Relaxed point defects in La2MoO6 (I-42m)

Each is one defect in a periodic cell, named by the atoms that it adds and removes. Nearby atoms may have rearranged, and its site needn't be the most stable one. Unless it was free, the lattice is the bulk crystal's, which may come from another functional.

One interstitial Ag atom (AgLa12Mo6O36, charge +1), loosely relaxed in r2SCAN:
55
Lattice="8.577 -4.2885 0 2.1443 6.4328 -8.1056 6.4328 2.1443 8.1056" pbc="T T T"
O 7.946 2.884 -7.188
O 5.911 5.277 -6.953
La 4.33 4.244 -5.262
La 8.646 4.403 -5.177
O 10.664 0.015 -4.18
O 12.831 2.201 -4.167
O 6.438 4.373 -4.052
O 8.594 2.245 -4.037
O 4.261 2.259 -3.958
O 10.691 4.446 -3.944
La 10.75 2.154 -2.974
La 6.387 6.607 -3.03
La 2.139 2.227 -2.851
La 6.454 2.328 -2.799
O 11.38 0.287 -1.448
O 3.544 0.536 -1.337
O 7.754 4.525 -1.24
O 12.414 5.612 -1.103
O 8.894 -1.234 -1.022
O 8.132 1.487 -1.031
O 13.408 2.954 -0.941
O 10.38 3.385 -0.898
O 5.926 -0.833 -0.831
O 5.084 3.317 -0.848
Mo 12.245 -0.328 -0.005
Mo 4.562 -0.058 -0.011
Mo 8.646 0.15 0.043
Mo 8.982 4.002 -0.02
Mo 12.976 4.394 0.049
Ag 6.153 5.534 -0.003
Mo 16.802 4.233 0.059
O 11.429 -1.747 0.612
O 9.559 5.415 0.804
O 10.156 0.596 0.905
O 16.058 2.853 0.914
O 5.235 1.229 0.976
O 8.65 -3.146 1.314
O 12.879 0.751 1.325
O 8.407 2.955 1.32
O 7.582 -0.189 1.432
O 11.894 3.998 1.404
La 10.583 -2.028 2.904
La 6.529 2.137 2.887
La 10.747 2.224 2.946
La 14.935 2.231 3.049
O 12.784 -2.099 3.892
O 14.998 0.03 4.038
O 10.713 0.102 4.082
O 8.602 2.197 4.136
O 6.418 0.141 4.187
O 12.847 2.277 4.193
La 12.871 0.018 5.218
La 8.631 0.181 5.345
O 13.675 -1.793 6.72
O 7.516 1.451 7.413

One interstitial Ag atom (AgLa12Mo6O36, charge -1), loosely relaxed in r2SCAN:
55
Lattice="8.577 -4.2885 0 2.1443 6.4328 -8.1056 6.4328 2.1443 8.1056" pbc="T T T"
O 7.918 2.892 -7.143
La 4.384 4.376 -5.169
La 8.66 4.378 -5.199
O 10.674 0.031 -4.191
O 8.556 2.193 -4.067
O 4.286 2.24 -4.027
O 12.829 2.21 -4.002
O 6.496 4.339 -3.974
O 10.64 4.407 -3.9
La 10.657 2.119 -2.899
La 2.147 2.228 -2.917
La 6.395 2.207 -2.87
La 6.554 6.605 -2.881
O 3.59 0.736 -1.395
O 8.515 5.425 -1.438
O 10.691 0.15 -1.281
O 8.075 1.151 -1.151
O 4.591 3.631 -1.218
O 8.729 -1.613 -1.054
O 13.454 2.872 -0.959
O 12.252 5.477 -1.016
O 5.716 -0.935 -0.912
O 10.096 3.292 -0.926
Mo 8.725 -0.101 -0.105
Mo 4.596 0.129 -0.069
Mo 13.013 4.279 0.035
Mo 9.026 4.358 0.039
Mo 16.756 4.37 0.042
Mo 11.949 -0.305 0.052
Ag 6.377 4.404 0.135
O 5.576 1.441 0.592
O 3.041 2.408 0.749
O 16.132 2.948 0.846
O 9.82 5.614 0.984
O 10.137 0.296 1.112
O 7.587 -0.324 1.218
O 12.811 0.739 1.23
O 3.792 -0.745 1.271
O 11.969 3.736 1.344
O 8.583 -3.075 1.397
O 8.71 3.096 1.443
La 6.652 2.202 2.735
La 10.639 2.171 2.876
La 14.953 2.196 2.887
La 10.583 -2.058 3.008
O 4.25 2.179 3.898
O 6.456 4.331 3.936
O 6.45 0.167 3.982
O 10.691 0.042 4.149
O 12.862 2.247 4.109
O 8.568 2.169 4.165
La 12.897 -0.009 5.145
La 8.452 0.095 5.424
O 13.506 -1.807 6.721
O 7.506 1.738 7.348

One interstitial Ag atom (AgLa12Mo6O36, charge -2, atomic moments summing to 0.8 μB), relaxed in r2SCAN:
55
Lattice="8.577 -4.2885 0 2.1443 6.4328 -8.1056 6.4328 2.1443 8.1056" pbc="T T T"
Mo 2.195 6.427 -8.003
O 7.514 3.283 -7.259
O 5.377 5.571 -6.943
O 2.212 5.184 -6.498
La 4.066 4.202 -5.351
La 8.737 4.253 -5.318
O 6.48 4.255 -4.262
O 8.648 2.138 -4.145
O 4.277 6.383 -4.119
O 4.275 2.086 -3.957
O 10.752 4.321 -3.967
O 10.699 -0.102 -3.845
La 6.454 6.337 -3.117
La 6.462 2.247 -3.012
La 10.768 2.135 -2.909
La 2.098 2.072 -2.808
O 13.556 3.614 -1.524
O 7.619 4.889 -1.368
O 5.026 -0.88 -1.231
O 7.613 1.132 -1.173
O 5.1 3.263 -1.179
O 9.735 3.132 -1.079
O 9.521 -0.899 -1.023
O 11.872 1.06 -0.981
O 3.128 1.191 -0.813
O 11.591 5.409 -0.735
Mo 12.85 4.385 -0.063
Ag 6.809 6.649 -0.058
Mo 12.844 -0.017 -0.002
Mo 4.194 0.074 0.022
Mo 8.495 0.125 -0.025
Mo 8.575 4.002 -0.006
O 7.316 -0.771 0.915
O 7.28 3.191 0.943
O 5.242 1.045 1.041
O 13.943 0.973 1
O 11.846 -0.901 1.146
O 12.177 3.27 1.131
O 9.433 1.05 1.165
O 8.927 -2.949 1.334
O 9.619 4.503 1.408
La 10.655 -2.181 2.9
La 6.483 2.132 2.887
La 10.744 2.213 2.923
La 15.12 2.128 2.985
O 6.489 -0.034 3.98
O 4.317 2.112 3.954
O 10.713 -0.037 4.079
O 8.599 2.129 4.098
O 12.919 2.141 4.05
O 6.433 4.264 4.064
La 12.87 -0.082 5.215
La 8.575 0.005 5.256
O 14.135 -1.177 6.968
O 7.606 1.317 7.088

One interstitial Ag atom (AgLa12Mo6O36, atomic moments summing to 0.8 μB), loosely relaxed in r2SCAN:
55
Lattice="8.577 -4.2885 0 2.1443 6.4328 -8.1056 6.4328 2.1443 8.1056" pbc="T T T"
O 7.415 3.122 -7.141
O 5.254 5.606 -7.003
O 1.895 5.373 -6.669
La 8.644 4.245 -5.262
La 4.14 4.266 -5.263
O 6.409 4.25 -4.212
O 8.575 2.125 -4.054
O 4.251 6.392 -4.088
O 4.241 2.092 -4.047
O 10.697 4.274 -3.988
O 10.705 -0.068 -3.925
La 6.418 6.345 -3.104
La 6.38 2.147 -2.981
La 10.734 2.111 -2.92
La 2.098 2.07 -2.846
O 13.708 3.354 -1.259
O 7.883 5.142 -1.28
O 5.01 -0.987 -1.161
O 9.503 -0.913 -1.104
O 7.508 1.028 -1.109
O 5.297 3.413 -1.147
O 11.846 1.006 -0.978
O 3.325 1.262 -0.927
O 9.647 2.966 -0.93
O 11.637 5.253 -0.937
Mo 8.464 0.013 -0.021
Mo 4.193 0.056 0.014
Mo 0.205 0.16 0.036
Mo 8.618 4.059 -0.034
Mo 4.338 4.328 0.011
Mo 12.774 4.28 -0.021
Ag 6.841 6.792 -0.045
O 7.349 -0.981 0.9
O 7.408 3.208 0.907
O 13.98 1.098 0.997
O 5.29 0.921 1.082
O 11.945 3.231 1.115
O 9.365 -2.849 1.157
O 12.036 -0.91 1.201
O 9.398 0.913 1.197
O 9.562 4.916 1.172
La 10.695 -2.128 2.936
La 6.421 2.124 2.897
La 10.695 2.096 2.943
La 15.046 2.122 3.04
O 6.425 -0.038 3.969
O 4.302 2.1 4.046
O 8.551 2.125 4.036
O 6.409 4.267 4.048
O 10.696 -0.028 4.11
O 12.868 2.105 4.075
La 8.526 0.005 5.214
La 12.862 -0.043 5.256
O 14.12 -1.107 7.012
O 7.66 1.41 6.971

One interstitial Ag atom (AgLa12Mo6O36, charge +3), loosely relaxed in r2SCAN:
55
Lattice="8.577 -4.2885 0 2.1443 6.4328 -8.1056 6.4328 2.1443 8.1056" pbc="T T T"
La 4.334 4.378 -5.258
La 8.749 4.405 -5.322
O 8.74 2.201 -4.252
O 4.348 2.204 -4.167
O 6.57 4.393 -4.201
O 2.212 4.314 -4.076
O 12.918 2.209 -3.982
O 10.756 4.414 -4.014
La 6.521 2.211 -3.102
La 10.738 2.123 -2.904
La 2.239 2.27 -2.813
La 6.529 6.253 -2.769
O 6.042 3.959 -1.362
O 11.884 0.313 -1.178
O 7.323 0.862 -1.235
O 4.148 1.896 -1.2
O 11.826 5.19 -1.198
O 8.56 5.848 -1.218
O 9.233 3.139 -1.082
O 13.498 3.262 -1.112
O 9.347 -1.034 -1.049
O 4.369 -0.814 -0.871
O 15.966 4.37 -0.609
Mo 4.647 4.038 -0.197
Mo 8.049 -0.293 -0.127
Mo 8.903 4.51 -0.061
Mo 4.232 0.623 0.128
Mo 12.291 3.893 0.059
O 6.84 -1.615 0.154
Mo 0.372 0.064 0.186
O 11.421 2.467 0.607
O 13.731 1.064 0.82
O 10.403 4.795 0.921
O 5.692 0.549 1.121
O 7.683 4.134 1.149
O 2.855 0.29 1.24
O 4.259 2.806 1.171
O 8.939 -2.829 1.288
O 13.304 4.684 1.262
O 8.885 7.192 1.25
O 8.603 0.428 1.407
La 15.229 2.236 2.614
La 6.488 2.19 2.813
La 10.728 -2.175 2.947
La 10.586 2.246 2.851
O 12.935 2.196 3.619
O 14.966 0.171 3.78
Ag 12.966 0.205 3.889
O 8.546 2.278 4.033
O 6.419 0.119 4.056
O 10.944 0.137 4.15
O 12.909 -1.792 4.32
La 8.438 0.167 5.296
La 12.067 -0.684 6.57
O 7.965 2.227 6.934

One interstitial Ag atom (AgLa12Mo6O36, charge -3), loosely relaxed in r2SCAN:
55
Lattice="8.577 -4.2885 0 2.1443 6.4328 -8.1056 6.4328 2.1443 8.1056" pbc="T T T"
O 7.151 2.896 -6.973
O 3.218 6.565 -6.941
La 8.37 4.255 -5.285
La 4.276 4.37 -5.265
O 10.672 4.303 -4.274
O 10.706 0.043 -4.051
O 4.321 2.203 -4.07
O 8.487 2.172 -4.042
O 12.875 2.191 -4.021
O 6.41 4.341 -3.912
La 2.336 2.214 -2.855
La 10.655 2.268 -2.904
La 6.505 6.504 -2.925
La 6.43 2.296 -2.626
O 8.787 7.011 -1.512
O 4.534 3.432 -1.409
O 8.163 3.803 -1.379
O 13.406 3.676 -1.33
O 10.689 4.34 -1.322
O 5.829 -0.668 -1.112
O 3.336 0.672 -0.994
O 8.131 1.031 -1.012
O 9.605 -1.386 -0.884
O 11.369 1.159 -0.938
Mo 12.444 4.664 -0.206
Mo 4.629 0.001 0.007
Mo 8.471 7.993 0.016
Mo 8.708 -0.218 0.087
Mo 12.492 0.137 0.072
Mo 9.208 4.211 0.095
Ag 6.555 4.809 0.178
O 5.586 1.315 0.692
O 9.504 5.99 0.789
O 15.675 3.052 0.91
O 7.453 -1.065 0.997
O 12.062 -1.252 1.126
O 11.19 4.022 1.073
O 9.736 0.375 1.404
O 8.694 3.068 1.388
O 4.106 -0.873 1.5
O 12.695 1.399 1.5
La 10.726 -2.161 2.85
La 10.812 2.202 2.835
La 6.558 2.22 2.879
La 14.777 2.149 3.001
O 6.388 0.019 3.833
O 4.357 2.093 4.029
O 10.787 -0.119 4.124
O 14.975 -0.001 4.093
O 8.584 2.146 4.168
O 12.826 2.19 4.281
La 8.55 -0.099 5.165
La 12.835 -0.086 5.274
O 14.136 -1.395 7.248
O 10.162 -0.107 7.182

One interstitial F atom (FLa12Mo6O36, charge -1), loosely relaxed in r2SCAN:
55
Lattice="8.577 -4.2885 0 2.1443 6.4328 -8.1056 6.4328 2.1443 8.1056" pbc="T T T"
O 11.371 2.618 -6.841
La 8.459 4.234 -5.274
La 4.34 4.151 -5.149
O 10.735 4.245 -4.24
O 2.126 4.164 -4.096
O 8.563 2.089 -4.044
O 6.459 4.172 -3.962
O 4.324 6.302 -4.05
O 4.304 2.099 -3.845
La 10.715 2.091 -2.998
La 6.518 2.044 -2.77
La 2.114 2.067 -2.785
La 6.426 6.253 -2.787
O 5.661 -0.352 -1.341
O 13.251 3.105 -1.159
O 10.571 3.995 -1.228
O 5.238 4.245 -1.157
O 7.991 4.685 -1.096
O 12.561 5.839 -1.122
O 11.209 0.746 -0.994
O 8.187 1.225 -1.031
O 9.339 -1.405 -0.857
O 3.167 0.725 -0.764
Mo 12.639 4.385 -0.088
Mo 4.589 0.064 0.032
Mo 8.307 8.24 -0.032
Mo 8.613 -0.108 0.077
Mo 12.572 0.306 0.065
Mo 9.274 4.404 0.054
O 15.717 2.825 0.655
O 5.402 1.39 0.834
O 11.999 -1.105 0.932
O 7.219 -0.796 0.93
O 9.488 5.981 0.856
O 13.872 4.782 1.081
O 12.712 1.669 1.24
O 8.778 3.195 1.25
O 11.305 4.154 1.203
O 4.142 -1.1 1.326
O 9.654 0.387 1.415
F 6.01 4.164 1.573
La 10.745 -2.213 2.826
La 14.876 1.957 2.853
La 10.726 2.188 2.878
La 6.415 2.188 2.972
O 6.372 -0.116 4.02
O 10.743 -0.089 4.025
O 4.258 2.03 4.074
O 8.579 2.094 4.122
O 12.881 2.142 4.092
O 14.971 -0.082 4.289
La 8.576 -0.132 5.134
La 12.749 -0.075 5.285
O 7.092 1.094 6.724
O 13.739 -1.316 7.208

One interstitial F atom (FLa12Mo6O36, charge +1), loosely relaxed in r2SCAN:
55
Lattice="8.577 -4.2885 0 2.1443 6.4328 -8.1056 6.4328 2.1443 8.1056" pbc="T T T"
La 8.358 4.214 -5.261
La 4.223 4.196 -5.192
O 4.52 6.413 -4.363
O 4.327 2.09 -4.055
O 6.402 4.241 -4.088
O 11.881 2.872 -4.038
O 10.735 -0.048 -3.916
O 8.472 2.071 -3.939
F 10.073 4.346 -3.486
La 2.131 2.079 -2.856
La 6.51 6.502 -2.927
La 6.398 2.06 -2.818
La 10.349 1.96 -2.483
O 5.256 -0.479 -1.492
O 13.319 2.973 -1.384
O 8.955 -1.917 -1.155
O 5.694 3.999 -1.178
O 8.166 5.941 -1.246
O 8.284 0.675 -1.14
O 12.006 5.364 -0.973
O 11.546 0.4 -0.903
O 8.874 3.277 -0.889
O 3.524 1.563 -0.82
Mo 4.67 0.428 -0.073
Mo 12.663 3.996 -0.074
Mo 8.523 -4.133 0.034
Mo 8.507 -0.622 0.025
Mo 4.453 4.435 0.023
Mo 8.459 4.712 0.02
O 5.971 1.485 0.477
O 11.323 3.107 0.647
O 6.943 -0.989 0.754
O 13.485 1.6 0.916
O 9.855 5.258 0.919
O 8.883 -2.817 1.239
O 8.14 7.431 1.169
O 3.974 -0.495 1.277
O 9.66 -0.093 1.295
O 7.23 4.348 1.274
O 13.717 4.598 1.259
O 4.149 3.295 1.369
La 10.839 -1.977 2.712
La 6.366 2.274 2.802
La 10.759 2.054 2.891
La 14.997 2.122 2.88
O 6.428 0.087 3.905
O 12.833 2.096 3.975
O 4.312 2.179 4.031
O 8.584 2.166 3.982
O 10.638 -0.069 4.098
O 14.955 0.014 4.073
La 12.87 -0.039 5.256
La 8.445 0.162 5.31
O 13.54 -1.754 7.108
O 7.747 1.817 7.1

One interstitial F atom (FLa12Mo6O36, atomic moments summing to 0.9 μB), loosely relaxed in r2SCAN:
55
Lattice="8.577 -4.2885 0 2.1443 6.4328 -8.1056 6.4328 2.1443 8.1056" pbc="T T T"
O 5.458 5.345 -7.105
O 7.444 3.123 -7.023
La 4.292 4.288 -5.227
La 8.606 4.305 -5.212
O 8.596 2.138 -4.086
O 4.315 2.159 -4.063
O 2.175 4.313 -4.122
O 6.443 4.275 -4.057
O 10.762 4.32 -4.12
O 4.342 6.469 -4.137
La 10.754 2.173 -3
La 2.184 2.203 -2.879
La 6.457 2.156 -2.912
La 6.405 6.273 -2.85
O 11.989 1.027 -1.264
O 9.431 -0.804 -1.221
O 3.245 0.939 -1.053
O 5.245 3.237 -1.055
O 9.57 3.283 -1.11
O 11.983 5.25 -1.147
O 5.368 -0.874 -1.033
O 13.922 3.234 -1
O 7.544 5.207 -1.028
O 7.479 1.154 -0.927
Mo 12.778 -0.015 -0.071
Mo 8.565 -4.276 0.009
Mo 4.278 0.018 0.031
Mo 8.552 0.117 0.002
Mo 8.61 4.259 0.007
Mo 12.905 4.268 -0.002
O 11.542 -0.976 0.721
O 9.588 1.096 1.044
O 9.623 5.312 0.983
O 9.582 -3.313 1.087
O 7.625 -0.906 1.108
O 13.69 0.959 1.09
O 11.856 3.328 1.058
O 16.17 3.289 1.079
O 5.121 1.034 1.217
O 7.663 3.331 1.176
F 12.969 -0.86 2.838
La 10.754 -2.072 2.852
La 15.017 2.098 2.888
La 10.746 2.152 2.931
La 6.501 2.164 2.957
O 6.416 -0.009 4.082
O 10.712 0.031 4.106
O 8.613 2.161 4.081
O 12.905 2.181 4.074
O 6.527 4.315 4.159
O 12.863 -2.249 4.406
La 8.599 0.011 5.207
La 12.907 0.109 5.236
O 7.365 1.168 7.002
O 14.003 -1.092 7.098
